Relaxed surfaces of Mg3ZnSe4 (I-42m)

Miller indices refer to the conventional cell with roughly a = 5.8 Å, c = 11.6 Å. A slab's termination, or an adsorbate's site, needn't be the most stable one. Unless it was free, the lattice is the bulk crystal's, which may come from another functional.

A (110) slab (9 Mg, 12 Se and 3 Zn atoms), relaxed in r2SCAN+rVV10 with the first 8 atoms held:
24
Lattice="7.1702 0 0 -2.38 6.7637 0 0 0 24.7446" pbc="T T F"
Zn 0 0 11.304
Se 2.324 0.815 11.304
Mg 2.395 3.382 11.304
Se 4.793 4.301 11.304
Se 6.007 0.824 13.312
Mg 3.585 0 13.376
Mg -1.19 3.382 13.376
Se 1.232 4.206 13.44
Se 2.458 0.882 7.015
Se 4.774 4.153 7.015
Mg -2.129 6.586 7.562
Zn 2.72 3.152 7.654
Mg 3.548 0.028 9.153
Mg 5.942 3.408 9.153
Se 1.205 4.225 9.189
Se 5.964 0.854 9.337
Se 2.388 0.931 15.443
Se 4.705 4.202 15.443
Mg 7.158 0.009 15.501
Zn 2.35 3.414 15.526
Mg -0.902 3.159 17.127
Mg 1.511 6.566 17.127
Se 1.338 4.131 17.613
Se 6.104 0.755 17.693

A (102) slab (15 Mg, 20 Se and 5 Zn atoms), relaxed in r2SCAN+rVV10:
40
Lattice="5.8607 0 0 0 16.5633 0 0 0 22.7188" pbc="T T F"
Se 4.406 8.303 7.032
Se 4.516 4.108 7.091
Se 4.391 12.507 7.09
Se 4.353 16.479 7.102
Mg 3.192 2.061 7.61
Mg 3.222 6.184 7.582
Mg 3.187 10.389 7.614
Zn 3.262 14.48 7.744
Zn 5.719 4.128 9.204
Se 1.314 6.138 9.247
Mg 5.745 8.275 9.195
Mg 5.751 12.428 9.244
Mg 5.759 16.561 9.223
Se 1.32 2.128 9.29
Se 1.413 14.496 9.282
Se 1.388 10.346 9.37
Se 4.37 4.139 11.295
Mg 2.828 6.199 11.314
Se 4.277 8.325 11.333
Mg 2.837 2.061 11.359
Zn 2.848 10.342 11.359
Se 4.277 12.36 11.386
Mg 2.828 14.485 11.405
Se 4.37 16.546 11.424
Se 1.388 10.338 13.349
Se 1.32 1.993 13.429
Se 1.413 6.189 13.437
Mg 5.759 4.124 13.496
Mg 5.751 8.257 13.475
Mg 5.745 12.41 13.524
Se 1.314 14.547 13.472
Zn 5.719 16.556 13.515
Zn 3.262 6.204 14.975
Mg 3.192 2.061 15.109
Mg 3.187 10.295 15.105
Mg 3.222 14.5 15.137
Se 4.516 0.013 15.628
Se 4.353 4.206 15.617
Se 4.391 8.177 15.629
Se 4.406 12.381 15.686

A (103) slab (24 Mg, 32 Se and 8 Zn atoms), relaxed in r2SCAN+rVV10 with the first 22 atoms held:
64
Lattice="10.9593 0 0 3.1341 11.2946 0 0 0 27.3094" pbc="T T F"
Se 2.412 3.94 11.631
Se 3.979 9.587 11.631
Zn 4.691 4.78 12.031
Zn 6.258 10.428 12.031
Se 6.211 2.885 12.431
Se 7.779 8.532 12.431
Mg 8.604 3.695 12.843
Mg 10.171 9.342 12.843
Se 10.14 1.701 13.305
Se 11.707 7.348 13.305
Mg 1.557 2.609 13.655
Mg 3.124 8.256 13.655
Se 3.126 0.606 14.004
Se 4.693 6.253 14.004
Mg 5.47 1.523 14.467
Mg 7.037 7.171 14.467
Se 8.67 5.244 14.878
Se 10.237 10.891 14.878
Zn 9.382 0.438 15.278
Zn 10.949 6.085 15.278
Se 1.51 4.19 15.678
Se 3.077 9.837 15.678
Se 2.956 2.937 7.294
Mg 1.588 0.731 7.448
Se 4.836 9.54 7.351
Se 7.05 2.464 8.233
Mg 5.045 3.981 8.304
Se 8.715 8.046 8.294
Mg 7.044 9.84 8.443
Se 12.523 7.173 9.019
Se 10.806 1.576 9.161
Zn 9.022 3.225 9.244
Zn 10.762 8.699 9.276
Mg 3.844 8.217 9.401
Mg 2.202 2.51 9.653
Se 5.31 6.006 9.917
Se 3.822 0.459 10.108
Mg 6.246 1.298 10.367
Mg 7.729 6.893 10.35
Se 9.42 4.989 10.793
Se 10.95 10.6 10.765
Mg 11.846 5.947 11.121
Mg 10.186 0.189 11.224
Mg 5.454 10.597 16.068
Mg 3.84 5.152 16.201
Se 5.407 3.075 16.508
Se 7.05 8.637 16.544
Mg 7.803 3.93 16.946
Mg 9.453 9.442 16.959
Se 9.419 1.936 17.193
Se 11.086 7.455 17.401
Mg 0.894 2.851 17.638
Mg 2.525 8.594 17.923
Zn 4.773 1.347 18.013
Se 2.421 0.832 18.115
Zn 6.289 6.924 18.08
Se 3.977 6.541 18.308
Mg 8.413 0.345 18.883
Mg 10.216 5.59 19.002
Se 9.179 10.962 19.029
Se 7.73 5.324 19.065
Mg 0.56 1.032 19.885
Se 11.484 3.617 20.005
Se 13.28 10.246 19.973
